Relaxed structures: In0.3125Ga0.6875N/Al0.875Ga0.125N on In0.0625Ga0.9375N(0001)

Each layer is strained to the substrate's lattice, and an alloy is one quasirandom cell.

Bulk Al0.875Ga0.125N, strained in its (0001) plane (Al0.875Ga0.125N), relaxed in r2SCAN+rVV10:
{"group": "Cm", "cell": {"a": 11.099, "b": 6.408, "c": 9.829, "beta": 90.0}, "sites": [["Al", "2a", 0.1665, 0, 0.63], ["Al", "2a", 0.1667, 0.5, 0.1285], ["Al", "2a", 0.1669, 0.5, 0.6285], ["Al", "2a", 0.3332, 0.5, 0.8784], ["Al", "2a", 0.3333, 0.5, 0.3786], ["Al", "2a", 0.334, 0, 0.8776], ["Al", "4b", 0.0832, 0.2511, 0.8772], ["Al", "4b", 0.0832, 0.2504, 0.3797], ["Al", "4b", 0.4167, 0.2506, 0.6296], ["Al", "4b", 0.4169, 0.251, 0.1273], ["Ga", "2a", 0.166, 0, 0.1272], ["Ga", "2a", 0.3336, 0, 0.3794], ["N", "2a", 0.163, 0, 0.4362], ["N", "2a", 0.1664, 0, 0.9275], ["N", "2a", 0.1666, 0.5, 0.9344], ["N", "2a", 0.167, 0.5, 0.4345], ["N", "2a", 0.333, 0.5, 0.685], ["N", "2a", 0.3334, 0.5, 0.1838], ["N", "2a", 0.3337, 0, 0.6838], ["N", "2a", 0.3369, 0, 0.18], ["N", "4b", 0.0814, 0.2555, 0.1859], ["N", "4b", 0.0833, 0.251, 0.684], ["N", "4b", 0.4169, 0.2504, 0.9334], ["N", "4b", 0.4184, 0.256, 0.4364]]}

A superlattice of the two layers (22 Al, 17 Ga, 9 In and 48 N atoms), relaxed in r2SCAN:
96
Lattice="6.408 0 0 -3.204 5.5495 0 0 0 31.0816" pbc="T T T"
N -0.014 3.701 0.53
N 1.69 0.965 0.595
N 4.713 0.981 0.614
N 3.216 3.597 0.579
Ga 3.188 1.86 1.329
In 0.011 1.855 1.429
In -1.606 4.62 1.446
In 1.605 4.608 1.4
N 3.102 1.915 3.334
N 1.605 4.51 3.531
N 0.091 1.908 3.575
N -1.607 4.615 3.603
Ga 1.635 0.935 4.152
In 4.757 0.935 4.183
Ga 0.009 3.714 4.214
Ga 3.192 3.671 4.178
N 1.723 0.875 6.105
N 3.206 3.683 6.175
N 0.011 3.805 6.156
N 4.717 0.87 6.291
Ga -1.596 4.63 6.803
In 0.039 1.846 6.88
Ga 3.198 1.847 6.867
Ga 1.608 4.61 6.863
N 3.189 1.849 8.818
N -1.614 4.63 8.786
N 1.606 4.617 8.834
N -0.001 1.835 9.002
Ga 1.625 0.909 9.497
Ga 4.771 0.919 9.49
Ga -0.014 3.719 9.454
Ga 3.209 3.688 9.452
N -0.023 3.733 11.35
N 1.701 0.954 11.426
N 4.695 0.976 11.441
N 3.216 3.601 11.393
In 0.007 1.863 12.188
Ga 3.184 1.864 12.151
In 1.605 4.609 12.225
In -1.614 4.622 12.289
N 3.096 1.921 14.155
N 0.09 1.917 14.336
N 1.596 4.521 14.359
N -1.604 4.628 14.443
Ga 1.614 0.958 14.979
In 4.77 0.956 14.987
Ga 0.008 3.697 15.034
Ga 3.188 3.678 14.992
N 1.615 0.938 16.961
N 0.006 3.698 16.996
N 3.202 3.685 16.97
N 4.803 0.929 17.119
Al -1.602 4.629 17.52
Al 0.016 1.854 17.564
Al 3.195 1.855 17.584
Al 1.607 4.613 17.568
N 0.015 1.852 19.44
N -1.603 4.63 19.409
N 1.607 4.615 19.447
N 3.193 1.855 19.454
Al 1.602 0.921 20.007
Al 4.81 0.928 19.98
Al -0.004 3.7 19.988
Al 3.212 3.702 19.998
N 1.603 0.919 21.887
N 4.808 0.967 21.865
N -0.041 3.682 21.863
N 3.247 3.683 21.87
Al 0.003 1.853 22.439
Al 3.204 1.851 22.439
Ga 1.602 4.623 22.443
Al -1.599 4.625 22.457
N 0.037 1.874 24.321
N 3.169 1.872 24.321
N -1.6 4.624 24.346
N 1.601 4.584 24.378
Al 1.602 0.926 24.902
Ga 4.808 0.933 24.914
Al -0.005 3.696 24.921
Al 3.21 3.697 24.913
N 1.6 0.926 26.786
N 4.808 0.927 26.849
N -0.001 3.696 26.807
N 3.206 3.698 26.794
Al 0.006 1.846 27.375
Al 3.198 1.851 27.356
Al -1.606 4.628 27.356
Al 1.606 4.621 27.369
N 3.2 1.848 29.226
N -1.61 4.63 29.236
N 0.002 1.84 29.255
N 1.609 4.628 29.252
Al 1.614 0.927 29.805
Al 4.791 0.934 29.809
Al -0.006 3.7 29.775
Al 3.208 3.685 29.795

A superlattice of the two layers (21 Al, 20 Ga, 7 In and 48 N atoms), relaxed in r2SCAN:
96
Lattice="6.408 0 0 -3.204 5.5495 0 0 0 31.0816" pbc="T T T"
N 0.098 1.906 0.697
N 3.114 1.914 0.667
N 1.612 4.513 0.732
N -1.607 4.618 0.728
Ga 1.619 0.925 1.363
In 4.797 0.93 1.415
Ga 0.004 3.708 1.386
Ga 3.205 3.69 1.407
N 1.701 0.869 3.325
N 0.003 3.803 3.349
N 3.203 3.693 3.407
N 4.719 0.871 3.523
Ga -1.596 4.629 4.037
Ga 3.187 1.844 4.08
In 0.034 1.857 4.123
Ga 1.597 4.608 4.089
N 3.183 1.842 6.049
N -1.613 4.625 6.03
N 1.597 4.612 6.071
N -0.005 1.833 6.247
Ga 1.621 0.906 6.748
Ga 4.766 0.915 6.734
Ga -0.017 3.713 6.714
Ga 3.203 3.682 6.689
N 3.212 3.596 8.636
N -0.022 3.721 8.618
N 1.694 0.954 8.687
N 4.696 0.971 8.697
Ga 3.184 1.863 9.407
In 0.002 1.856 9.478
In -1.621 4.615 9.544
In 1.608 4.604 9.489
N 3.103 1.924 11.425
N 0.088 1.913 11.648
N 1.607 4.518 11.628
N -1.612 4.62 11.702
Ga 1.633 0.945 12.242
In 4.756 0.943 12.285
Ga 0.009 3.717 12.303
Ga 3.19 3.676 12.286
N 1.727 0.881 14.206
N 3.208 3.689 14.293
N 0.013 3.814 14.251
N 4.718 0.877 14.404
Ga -1.589 4.637 14.922
In 0.045 1.858 14.979
Ga 3.197 1.852 14.994
Ga 1.605 4.613 14.982
N -1.6 4.632 16.924
N 3.192 1.852 16.968
N 1.603 4.616 16.967
N 0.009 1.851 17.112
Al 4.796 0.922 17.545
Al 3.212 3.702 17.52
Al 1.612 0.915 17.568
Al -0.006 3.713 17.552
N 4.796 0.961 19.435
N -0.041 3.696 19.435
N 3.248 3.683 19.413
N 1.613 0.914 19.457
Al 0.002 1.853 19.993
Al 3.203 1.854 20.016
Al -1.602 4.626 20.033
Ga 1.605 4.622 20.018
N 0.037 1.874 21.892
N 3.169 1.877 21.905
N -1.603 4.625 21.929
N 1.606 4.585 21.961
Al 1.602 0.93 22.489
Ga 4.81 0.936 22.503
Al -0.004 3.696 22.501
Al 3.21 3.698 22.51
N 1.603 0.928 24.384
N 4.808 0.929 24.45
N 0 3.697 24.393
N 3.207 3.698 24.4
Al 0.008 1.853 24.973
Al 3.199 1.851 24.974
Al -1.599 4.628 24.957
Al 1.603 4.62 24.971
N -1.598 4.629 26.841
N 0.007 1.85 26.859
N 3.202 1.848 26.86
N 1.603 4.624 26.862
Al 1.604 0.92 27.427
Al 4.81 0.929 27.428
Al -0.004 3.701 27.416
Al 3.214 3.702 27.409
N 1.604 0.916 29.317
N 4.812 0.967 29.327
N -0.04 3.683 29.3
N 3.251 3.685 29.288
Al 0.02 1.86 29.89
Al 3.192 1.864 29.874
Al -1.602 4.622 29.9
Ga 1.61 4.604 29.884
